Relaxed structures: Ag3Sn with Cu on 7 of 18 Ag sites and Ga on 2 of 6 Sn sites

The cell and atoms relaxed within their starting symmetry. The learned potential PET-MAD chose the sites of any additives.

The crystal (Ag11Cu7Ga2Sn4), relaxed in r2SCAN:
24
Lattice="5.9418 0.1123 -0.1841 2.8455 7.3179 0.072 0.2506 1.8713 9.1381" pbc="T T T"
Sn 5.182 3.018 0.981
Ag 2.211 2.983 1.069
Ag 3.789 0.489 1.492
Ag 0.753 0.431 1.586
Ga 2.208 5.509 2.449
Ag 5.181 5.504 2.378
Cu 6.887 3.714 3.318
Cu 3.604 3.652 3.419
Ag 5.296 1.544 3.756
Sn 2.328 1.333 3.869
Cu 6.793 6.445 4.261
Cu 3.655 6.386 4.357
Ga 5.284 4.52 5.126
Cu 2.317 4.55 5.355
Cu 3.82 2.55 5.831
Cu 0.918 2.495 5.921
Sn 8.246 7.351 6.381
Ag 5.276 7.246 6.479
Ag 6.811 4.911 7.431
Ag 3.888 4.856 7.523
Ag 5.412 2.428 8.036
Sn 2.442 2.4 8.166
Ag 6.868 7.297 9.015
Ag 3.847 7.24 9.109
